Relaxed structures: amorphous Hf0.5Mg0.5O1.09N0.27 on 4H-SiC

The learned potential PET-MAD made the insulator by melting and quenching. DFT then relaxed each cell, the stacks only partly.

A periodic stack with two interfaces, and hydrogen caps where the channel is cut (C120H24Hf22Mg22N14O57Si120), relaxed in r2SCAN:
379
Lattice="9.2284 5.328 0 -9.2284 5.328 0 0 0 43.5945" pbc="T T T"
Si -3.122 5.377 0
Si -1.549 8.022 0.002
Si 4.627 2.708 0.14
Si -6.191 5.357 0.067
C -3.112 1.834 0.598
C -0.004 1.794 0.586
C -4.641 4.473 0.636
C -1.567 4.474 0.595
C 1.52 4.459 0.587
C 4.613 4.5 0.633
C 7.666 4.474 0.589
C -0.027 7.129 0.623
C 3.046 7.109 0.597
C 1.505 9.771 0.612
C 3.072 1.808 0.66
C -3.069 7.132 0.658
Si -3.085 1.786 2.495
Si 0.002 1.777 2.492
Si 3.07 1.781 2.533
Si -4.615 4.441 2.516
Si -1.545 4.445 2.499
Si 1.535 4.441 2.495
Si 7.687 4.446 2.496
Si 4.616 4.459 2.519
Si -3.069 7.105 2.534
Si -0.004 7.108 2.508
Si 3.072 7.102 2.497
Si 1.528 9.763 2.503
C -1.538 0.888 3.142
C 1.538 0.888 3.142
C -6.152 3.552 3.142
C -3.076 3.552 3.142
C 0 3.552 3.142
C 3.076 3.552 3.142
C 6.152 3.552 3.142
C -4.614 6.216 3.142
C -1.538 6.216 3.142
C 1.538 6.216 3.142
C 4.614 6.216 3.142
C 0 8.88 3.142
Si -1.538 0.888 5.036
Si 1.538 0.888 5.036
Si -6.152 3.552 5.036
Si -3.076 3.552 5.036
Si 0 3.552 5.036
Si 3.076 3.552 5.036
Si 6.152 3.552 5.036
Si -4.614 6.216 5.036
Si -1.538 6.216 5.036
Si 1.538 6.216 5.036
Si 4.614 6.216 5.036
Si 0 8.88 5.036
C -3.076 1.776 5.666
C 0 1.776 5.666
C 3.076 1.776 5.666
C -7.69 4.44 5.666
C -4.614 4.44 5.666
C -1.538 4.44 5.666
C 1.538 4.44 5.666
C 4.614 4.44 5.666
C 7.69 4.44 5.666
C -3.076 7.104 5.666
C 0 7.104 5.666
C 3.076 7.104 5.666
Si -3.076 1.776 7.554
Si 0 1.776 7.554
Si 3.076 1.776 7.554
Si -7.69 4.44 7.554
Si -4.614 4.44 7.554
Si -1.538 4.44 7.554
Si 1.538 4.44 7.554
Si 4.614 4.44 7.554
Si 7.69 4.44 7.554
Si -3.076 7.104 7.554
Si 0 7.104 7.554
Si 3.076 7.104 7.554
C 0 0 8.178
C -4.614 2.664 8.178
C -1.538 2.664 8.178
C 1.538 2.664 8.178
C 4.614 2.664 8.178
C -6.152 5.328 8.178
C -3.076 5.328 8.178
C 0 5.328 8.178
C 3.076 5.328 8.178
C 6.152 5.328 8.178
C -1.538 7.992 8.178
C 1.538 7.992 8.178
Si 0 0 10.071
Si -4.614 2.664 10.071
Si -1.538 2.664 10.071
Si 1.538 2.664 10.071
Si 4.614 2.664 10.071
Si -6.152 5.328 10.071
Si -3.076 5.328 10.071
Si 0 5.328 10.071
Si 3.076 5.328 10.071
Si 6.152 5.328 10.071
Si -1.538 7.992 10.071
Si 1.538 7.992 10.071
C -3.076 1.776 10.702
C 0 1.776 10.702
C 3.076 1.776 10.702
C -7.69 4.44 10.702
C -4.614 4.44 10.702
C -1.538 4.44 10.702
C 1.538 4.44 10.702
C 4.614 4.44 10.702
C 7.69 4.44 10.702
C -3.076 7.104 10.702
C 0 7.104 10.702
C 3.076 7.104 10.702
H -3.076 1.776 11.772
H 0 1.776 11.772
H 3.076 1.776 11.772
H -7.69 4.44 11.772
H -4.614 4.44 11.772
H -1.538 4.44 11.772
H 1.538 4.44 11.772
H 4.614 4.44 11.772
H 7.69 4.44 11.772
H -3.076 7.104 11.772
H 0 7.104 11.772
H 3.076 7.104 11.772
H -3.076 1.776 15.632
H 0 1.776 15.632
H 3.076 1.776 15.632
H -7.69 4.44 15.632
H -4.614 4.44 15.632
H -1.538 4.44 15.632
H 1.538 4.44 15.632
H 4.614 4.44 15.632
H 7.69 4.44 15.632
H -3.076 7.104 15.632
H 0 7.104 15.632
H 3.076 7.104 15.632
C -3.076 1.776 16.702
C 0 1.776 16.702
C 3.076 1.776 16.702
C -7.69 4.44 16.702
C -4.614 4.44 16.702
C -1.538 4.44 16.702
C 1.538 4.44 16.702
C 4.614 4.44 16.702
C 7.69 4.44 16.702
C -3.076 7.104 16.702
C 0 7.104 16.702
C 3.076 7.104 16.702
Si 0 0 17.333
Si -4.614 2.664 17.333
Si -1.538 2.664 17.333
Si 1.538 2.664 17.333
Si 4.614 2.664 17.333
Si -6.152 5.328 17.333
Si -3.076 5.328 17.333
Si 0 5.328 17.333
Si 3.076 5.328 17.333
Si 6.152 5.328 17.333
Si -1.538 7.992 17.333
Si 1.538 7.992 17.333
C 0 0 19.227
C -4.614 2.664 19.227
C -1.538 2.664 19.227
C 1.538 2.664 19.227
C 4.614 2.664 19.227
C -6.152 5.328 19.227
C -3.076 5.328 19.227
C 0 5.328 19.227
C 3.076 5.328 19.227
C 6.152 5.328 19.227
C -1.538 7.992 19.227
C 1.538 7.992 19.227
Si -3.076 1.776 19.85
Si 0 1.776 19.85
Si 3.076 1.776 19.85
Si -7.69 4.44 19.85
Si -4.614 4.44 19.85
Si -1.538 4.44 19.85
Si 1.538 4.44 19.85
Si 4.614 4.44 19.85
Si 7.69 4.44 19.85
Si -3.076 7.104 19.85
Si 0 7.104 19.85
Si 3.076 7.104 19.85
C -3.076 1.776 21.738
C 0 1.776 21.738
C 3.076 1.776 21.738
C -7.69 4.44 21.738
C -4.614 4.44 21.738
C -1.538 4.44 21.738
C 1.538 4.44 21.738
C 4.614 4.44 21.738
C 7.69 4.44 21.738
C -3.076 7.104 21.738
C 0 7.104 21.738
C 3.076 7.104 21.738
Si -1.538 0.888 22.368
Si 1.538 0.888 22.368
Si -6.152 3.552 22.368
Si -3.076 3.552 22.368
Si 0 3.552 22.368
Si 3.076 3.552 22.368
Si 6.152 3.552 22.368
Si -4.614 6.216 22.368
Si -1.538 6.216 22.368
Si 1.538 6.216 22.368
Si 4.614 6.216 22.368
Si 0 8.88 22.368
C -1.538 0.888 24.262
C 1.538 0.888 24.262
C -6.152 3.552 24.262
C -3.076 3.552 24.262
C 0 3.552 24.262
C 3.076 3.552 24.262
C 6.152 3.552 24.262
C -4.614 6.216 24.262
C -1.538 6.216 24.262
C 1.538 6.216 24.262
C 4.614 6.216 24.262
C 0 8.88 24.262
Si 0.007 1.773 24.878
Si -4.615 4.429 24.92
Si -1.545 4.438 24.869
Si 1.549 4.428 24.888
Si 4.615 4.429 24.889
Si -6.146 7.09 24.915
Si -3.069 7.105 24.902
Si 0 7.103 24.88
Si 3.082 7.099 24.912
Si 6.151 7.104 24.897
Si -1.532 9.759 24.885
Si 1.541 9.756 24.912
C -1.543 4.418 26.736
C 0.027 1.754 26.76
C -4.6 4.394 26.834
C 1.571 4.389 26.791
C 4.631 4.395 26.779
C -6.125 7.046 26.828
C -3.043 7.094 26.802
C 0.017 7.066 26.755
C 3.102 7.065 26.828
C 6.167 7.076 26.803
C -1.512 9.741 26.78
C 1.542 9.71 26.817
Si 0.006 5.282 27.299
Si 6.172 5.285 27.342
Si 1.57 2.599 27.403
Si -1.51 2.651 27.369
Si -3.061 5.312 27.396
Si 3.108 5.278 27.426
Si -4.589 7.947 27.442
Si 1.539 7.911 27.441
Si 0.022 10.641 27.368
Si -6.151 5.247 27.528
Si 4.638 7.946 27.491
Si -1.477 7.966 27.454
O 0.006 5.205 28.92
O -0.008 0.07 29.037
O -1.391 2.737 28.978
O 6.192 5.251 29.007
O -3.097 5.413 29.043
O 1.576 2.521 29.105
O 3.226 5.17 29.081
O 1.479 7.682 29.077
O -4.555 7.932 29.107
N -6.226 5.102 29.235
O 4.654 7.871 29.18
N -1.372 8.022 29.198
Mg 0.102 3.562 29.98
Mg -4.455 4.606 30.209
Mg 3.075 3.338 30.271
Hf 7.715 4.545 30.273
Hf -2.961 7.125 30.285
Hf 4.645 5.863 30.433
Hf -7.637 5.967 30.425
Hf 0.217 6.53 30.436
Mg 2.662 8.345 30.48
Mg -2.317 2.566 30.584
O 1.056 4.824 31.286
O -1.497 6.083 31.296
O 6.609 6.093 31.335
O 4.226 4.317 31.479
O -0.589 2.592 31.622
O -3.393 3.719 31.585
O -2.492 8.666 31.553
O 0.015 10.356 31.585
O -6.624 4.587 31.745
O -4.169 6.241 31.68
O 3.74 7.09 31.686
N 2.288 2.029 31.839
O 1.178 7.67 31.767
Mg -2.485 5.067 32.695
Mg 5.249 3.485 32.891
Hf -1.14 1.092 33.012
Mg -4.172 2.655 32.964
Hf 0.889 3.58 32.952
Hf -5.75 6.103 32.956
Mg 2.43 6.394 33.194
Hf 0.965 9.138 33.226
O 2.311 4.526 33.934
O -0.669 10.01 34.022
O 0.373 1.928 34.054
N -0.784 4.625 34.08
N -2.597 1.863 34.163
O -4.821 7.429 34.276
O 0.894 7.396 34.337
N -3.846 4.675 34.43
N -6.884 4.879 34.352
O 3.808 7.33 34.405
O 5.565 4.515 34.472
Mg 3.441 3.62 35.323
Hf -2.114 3.518 35.392
Hf -0.283 6.085 35.39
Mg -1.936 9.414 35.358
Mg 1.254 0.893 35.452
Hf -5.518 3.805 35.459
Hf 5.27 6.212 35.481
O -1.816 7.507 35.527
Hf -3.616 6.413 35.826
O 2.293 2.33 36.47
O -3.818 2.714 36.506
O 3.756 5.215 36.542
N -2.066 5.208 36.682
O 0.459 10.185 36.736
O -0.706 2.451 36.828
O 0.897 5.248 36.828
O -5.156 5.378 36.818
N 6.598 5.207 37.114
O 2.69 8.164 37.07
O -4.139 7.84 37.314
Hf 0.963 3.308 37.747
Mg 2.382 6.256 37.711
Hf -0.716 0.583 37.848
Hf 4.856 4.656 38.236
Mg -4.72 2.928 38.255
Hf -6.007 6.591 38.252
Mg -2.147 8.288 38.341
Hf 1.407 9.024 38.423
Hf -1.909 4.891 38.697
N 1.075 1.436 38.81
O 2.878 3.731 38.843
O 4.101 6.381 39.041
O -0.606 9.553 39.124
O -0.189 4.091 39.251
N -6.311 4.599 39.291
O 1.353 7.222 39.287
N -3.339 3.744 39.494
O -1.792 6.718 39.48
O 5.915 3.819 39.725
O -5.031 6.89 39.959
Hf -4.786 4.608 40.81
Mg -0.07 7.025 40.85
Mg 2.917 7.004 40.846
Hf 3.272 3.413 40.889
Mg -7.758 6.032 40.868
Mg -3.186 7.308 40.895
Mg -3.13 2.094 41.037
Mg 7.597 4.478 40.99
Mg -0.038 3.615 41.123
N 1.666 2.67 41.787
N -4.821 2.822 41.819
O -1.532 2.723 41.937
O 3.115 5.229 41.87
O -0.061 5.373 41.93
O -3.3 5.548 41.946
O 6.245 5.576 41.903
O 1.443 7.819 41.923
O -1.562 8.029 41.918
O -0.041 10.63 41.889
O -6.262 5.398 42.032
O 4.711 2.819 42.104
Si -0.018 0.013 43.537
Si -4.689 2.716 43.536
Si 1.551 2.674 43.548
Si 6.144 5.409 43.542
Si 1.504 7.989 43.544
Si -1.556 2.693 43.581
Si 3.064 5.338 43.574
Si -0.028 5.369 43.571

A periodic stack with two interfaces, and hydrogen caps where the channel is cut (C120H24Hf22Mg22N14O57Si120), relaxed in r2SCAN:
379
Lattice="9.2284 5.328 0 -9.2284 5.328 0 0 0 43.6577" pbc="T T T"
Si -4.577 7.93 0.047
Si 0.041 5.313 0.071
Si 6.193 5.319 0.093
C -3.061 1.769 0.628
C 0.011 1.76 0.593
C -7.662 4.437 0.584
C -4.589 4.435 0.59
C -1.517 4.411 0.614
C 1.57 4.412 0.625
C 4.649 4.41 0.607
C -6.13 7.082 0.621
C -3.033 7.079 0.619
C 0.044 7.102 0.622
C 3.107 7.095 0.604
C -1.495 9.764 0.608
Si -3.074 1.776 2.521
Si 0.001 1.773 2.497
Si -7.687 4.441 2.497
Si -4.613 4.442 2.5
Si -1.537 4.432 2.513
Si 1.546 4.434 2.507
Si 4.618 4.434 2.516
Si -6.15 7.098 2.51
Si -3.066 7.097 2.507
Si 0.01 7.106 2.503
Si 3.078 7.101 2.498
Si -1.526 9.765 2.509
C -1.538 0.888 3.142
C 1.538 0.888 3.142
C -6.152 3.552 3.142
C -3.076 3.552 3.142
C 0 3.552 3.142
C 3.076 3.552 3.142
C 6.152 3.552 3.142
C -4.614 6.216 3.142
C -1.538 6.216 3.142
C 1.538 6.216 3.142
C 4.614 6.216 3.142
C 0 8.88 3.142
Si -1.538 0.888 5.036
Si 1.538 0.888 5.036
Si -6.152 3.552 5.036
Si -3.076 3.552 5.036
Si 0 3.552 5.036
Si 3.076 3.552 5.036
Si 6.152 3.552 5.036
Si -4.614 6.216 5.036
Si -1.538 6.216 5.036
Si 1.538 6.216 5.036
Si 4.614 6.216 5.036
Si 0 8.88 5.036
C -3.076 1.776 5.666
C 0 1.776 5.666
C 3.076 1.776 5.666
C -7.69 4.44 5.666
C -4.614 4.44 5.666
C -1.538 4.44 5.666
C 1.538 4.44 5.666
C 4.614 4.44 5.666
C 7.69 4.44 5.666
C -3.076 7.104 5.666
C 0 7.104 5.666
C 3.076 7.104 5.666
Si -3.076 1.776 7.554
Si 0 1.776 7.554
Si 3.076 1.776 7.554
Si -7.69 4.44 7.554
Si -4.614 4.44 7.554
Si -1.538 4.44 7.554
Si 1.538 4.44 7.554
Si 4.614 4.44 7.554
Si 7.69 4.44 7.554
Si -3.076 7.104 7.554
Si 0 7.104 7.554
Si 3.076 7.104 7.554
C 0 0 8.178
C -4.614 2.664 8.178
C -1.538 2.664 8.178
C 1.538 2.664 8.178
C 4.614 2.664 8.178
C -6.152 5.328 8.178
C -3.076 5.328 8.178
C 0 5.328 8.178
C 3.076 5.328 8.178
C 6.152 5.328 8.178
C -1.538 7.992 8.178
C 1.538 7.992 8.178
Si 0 0 10.071
Si -4.614 2.664 10.071
Si -1.538 2.664 10.071
Si 1.538 2.664 10.071
Si 4.614 2.664 10.071
Si -6.152 5.328 10.071
Si -3.076 5.328 10.071
Si 0 5.328 10.071
Si 3.076 5.328 10.071
Si 6.152 5.328 10.071
Si -1.538 7.992 10.071
Si 1.538 7.992 10.071
C -3.076 1.776 10.702
C 0 1.776 10.702
C 3.076 1.776 10.702
C -7.69 4.44 10.702
C -4.614 4.44 10.702
C -1.538 4.44 10.702
C 1.538 4.44 10.702
C 4.614 4.44 10.702
C 7.69 4.44 10.702
C -3.076 7.104 10.702
C 0 7.104 10.702
C 3.076 7.104 10.702
H -3.076 1.776 11.772
H 0 1.776 11.772
H 3.076 1.776 11.772
H -7.69 4.44 11.772
H -4.614 4.44 11.772
H -1.538 4.44 11.772
H 1.538 4.44 11.772
H 4.614 4.44 11.772
H 7.69 4.44 11.772
H -3.076 7.104 11.772
H 0 7.104 11.772
H 3.076 7.104 11.772
H -3.076 1.776 15.632
H 0 1.776 15.632
H 3.076 1.776 15.632
H -7.69 4.44 15.632
H -4.614 4.44 15.632
H -1.538 4.44 15.632
H 1.538 4.44 15.632
H 4.614 4.44 15.632
H 7.69 4.44 15.632
H -3.076 7.104 15.632
H 0 7.104 15.632
H 3.076 7.104 15.632
C -3.076 1.776 16.702
C 0 1.776 16.702
C 3.076 1.776 16.702
C -7.69 4.44 16.702
C -4.614 4.44 16.702
C -1.538 4.44 16.702
C 1.538 4.44 16.702
C 4.614 4.44 16.702
C 7.69 4.44 16.702
C -3.076 7.104 16.702
C 0 7.104 16.702
C 3.076 7.104 16.702
Si 0 0 17.333
Si -4.614 2.664 17.333
Si -1.538 2.664 17.333
Si 1.538 2.664 17.333
Si 4.614 2.664 17.333
Si -6.152 5.328 17.333
Si -3.076 5.328 17.333
Si 0 5.328 17.333
Si 3.076 5.328 17.333
Si 6.152 5.328 17.333
Si -1.538 7.992 17.333
Si 1.538 7.992 17.333
C 0 0 19.227
C -4.614 2.664 19.227
C -1.538 2.664 19.227
C 1.538 2.664 19.227
C 4.614 2.664 19.227
C -6.152 5.328 19.227
C -3.076 5.328 19.227
C 0 5.328 19.227
C 3.076 5.328 19.227
C 6.152 5.328 19.227
C -1.538 7.992 19.227
C 1.538 7.992 19.227
Si -3.076 1.776 19.85
Si 0 1.776 19.85
Si 3.076 1.776 19.85
Si -7.69 4.44 19.85
Si -4.614 4.44 19.85
Si -1.538 4.44 19.85
Si 1.538 4.44 19.85
Si 4.614 4.44 19.85
Si 7.69 4.44 19.85
Si -3.076 7.104 19.85
Si 0 7.104 19.85
Si 3.076 7.104 19.85
C -3.076 1.776 21.738
C 0 1.776 21.738
C 3.076 1.776 21.738
C -7.69 4.44 21.738
C -4.614 4.44 21.738
C -1.538 4.44 21.738
C 1.538 4.44 21.738
C 4.614 4.44 21.738
C 7.69 4.44 21.738
C -3.076 7.104 21.738
C 0 7.104 21.738
C 3.076 7.104 21.738
Si -1.538 0.888 22.369
Si 1.538 0.888 22.369
Si -6.152 3.552 22.369
Si -3.076 3.552 22.369
Si 0 3.552 22.369
Si 3.076 3.552 22.369
Si 6.152 3.552 22.369
Si -4.614 6.216 22.369
Si -1.538 6.216 22.369
Si 1.538 6.216 22.369
Si 4.614 6.216 22.369
Si 0 8.88 22.369
C -1.538 0.888 24.262
C 1.538 0.888 24.262
C -6.152 3.552 24.262
C -3.076 3.552 24.262
C 0 3.552 24.262
C 3.076 3.552 24.262
C 6.152 3.552 24.262
C -4.614 6.216 24.262
C -1.538 6.216 24.262
C 1.538 6.216 24.262
C 4.614 6.216 24.262
C 0 8.88 24.262
Si -3.076 1.78 24.892
Si -0.004 1.775 24.904
Si 3.067 1.774 24.908
Si -7.694 4.444 24.91
Si -4.617 4.441 24.903
Si -1.547 4.443 24.9
Si 1.535 4.439 24.885
Si 4.609 4.441 24.892
Si 7.686 4.443 24.906
Si -3.08 7.104 24.902
Si -0.006 7.105 24.888
Si 3.068 7.108 24.891
C -3.096 1.796 26.783
C -0.031 1.788 26.794
C 3.041 1.783 26.812
C -4.634 4.445 26.803
C 1.51 4.449 26.776
C -7.712 4.459 26.799
C -1.574 4.457 26.8
C 4.579 4.458 26.789
C 7.657 4.452 26.805
C -3.105 7.113 26.805
C -0.032 7.112 26.773
C 3.035 7.12 26.791
Si -1.561 2.685 27.418
Si 1.49 2.678 27.418
Si 4.578 2.679 27.419
Si -0.034 5.338 27.383
Si 3.032 5.346 27.373
Si 6.116 5.351 27.401
Si -1.564 8.001 27.398
Si 1.485 8.022 27.416
Si 4.581 7.996 27.387
Si -6.171 5.326 27.457
Si -3.111 5.339 27.46
Si 9.2 5.341 27.482
O 0.011 5.283 29.03
O 6.015 5.495 29.047
O 4.528 7.952 29.048
O -1.521 2.729 29.073
O 1.464 2.729 29.091
O 4.578 2.715 29.054
O -6.119 5.306 29.101
O -3.197 5.387 29.11
O 2.998 5.373 29.066
O -1.563 7.977 29.07
O 1.328 7.983 29.052
N 9.191 5.326 29.178
Mg -4.63 4.352 30.039
Mg -3.145 7.184 29.962
Mg 3.076 3.429 30.083
Mg -7.588 6.212 30.064
Mg 1.383 6.313 30.11
Mg 7.582 6.253 30.229
Hf 4.538 6.249 30.271
Hf -0.215 8.954 30.316
Hf -0.333 3.771 30.422
O 1.331 4.68 31.329
O -0.34 1.977 31.398
O 7.468 4.402 31.398
O 6.039 6.901 31.381
O 4.161 4.556 31.465
O -7.999 4.769 31.632
O 3.379 7.373 31.642
N 0.542 7.463 31.659
N 2.466 2.059 31.756
O -1.246 4.902 31.766
O -3.407 7.305 31.924
O -4.329 4.314 32.041
Hf 5.965 3.991 32.684
Hf 1.956 8.524 32.677
Hf 0.807 1.185 32.83
Hf 2.533 3.873 32.841
Mg -2.85 5.435 32.756
Mg -5.138 6.803 32.786
Hf -4.119 2.409 32.972
Hf 0.054 6.029 33.05
O 5.415 5.823 33.849
O 4.158 3.31 33.872
O 1.15 2.733 34.132
N 1.683 5.357 34.099
O -7.084 5.353 34.182
O -0.486 0.49 34.307
O -2.691 2.981 34.334
O -4.249 5.962 34.329
O 0.792 7.899 34.289
N -1.522 5.792 34.407
N 3.53 8.163 34.369
N -2.408 8.867 34.46
Mg 6.987 6.401 34.946
Hf -5.539 4.719 35.166
Mg -0.503 9.2 35.15
Hf 2.349 6.822 35.405
Hf -2.88 7.211 35.425
Mg 4.912 4.465 35.484
Hf -1.74 4.194 35.637
Mg 0.83 1.235 35.696
Mg 1.573 4.008 35.672
O 3.274 5.21 36.492
O -1.126 2.28 36.665
O -0.089 4.815 36.794
O -3.013 5.18 36.755
O 6.233 5.535 36.817
O -4.29 8.062 36.822
O 0.135 10.285 36.824
O -1.617 7.771 36.925
N 1.7 2.492 37.003
O -5.926 4.81 37.058
O 1.604 7.515 37.059
Hf 7.919 5.894 37.823
Mg 1.625 9.335 37.784
Hf 3.222 3.147 38.047
Hf -1.168 6.144 38.091
Mg -4.433 5.497 38.206
Mg 4.885 6.178 38.33
Hf 0.17 3.359 38.375
Mg -2.863 8.568 38.364
Mg 1.802 6.308 38.665
N 1.826 4.257 39.135
O 4.832 4.341 39.162
O -2.911 6.751 39.3
O 3.456 7.147 39.268
O 0.004 1.49 39.433
O -2.73 1.619 39.377
N -1.288 4.456 39.378
O 7.739 4.558 39.408
O -5.813 6.92 39.443
N -0.003 7.006 39.467
O -7.524 4.35 39.746
O -4.511 4.405 39.829
Mg -2.822 3.545 40.495
Hf 1.781 1.049 40.602
Hf 3.272 8.551 40.62
Mg 0.103 8.751 40.683
Mg -4.395 6.194 40.842
Hf 7.659 6.151 40.801
Hf -1.287 6.242 40.905
Hf 4.66 4.335 41.143
Mg 1.481 4.385 41.12
N 1.573 2.508 41.898
N 3.147 5.239 41.916
O -9.174 5.338 41.906
O -6.095 5.354 41.933
N -1.413 7.966 41.903
O -1.655 2.503 41.967
O -4.536 2.714 41.993
O -2.964 5.297 41.969
O 6.207 5.317 42.034
O -4.53 7.875 42.023
O 1.696 8.096 41.969
O 0.03 5.261 42.086
Si -1.526 2.639 43.633
Si 1.561 2.631 43.588
Si -4.587 2.652 43.632
Si -9.189 5.319 43.627
Si -6.123 5.325 43.625
Si -3.034 5.308 43.645
Si 3.092 5.318 43.615
Si -1.491 7.982 43.575
Si 1.583 7.98 43.607
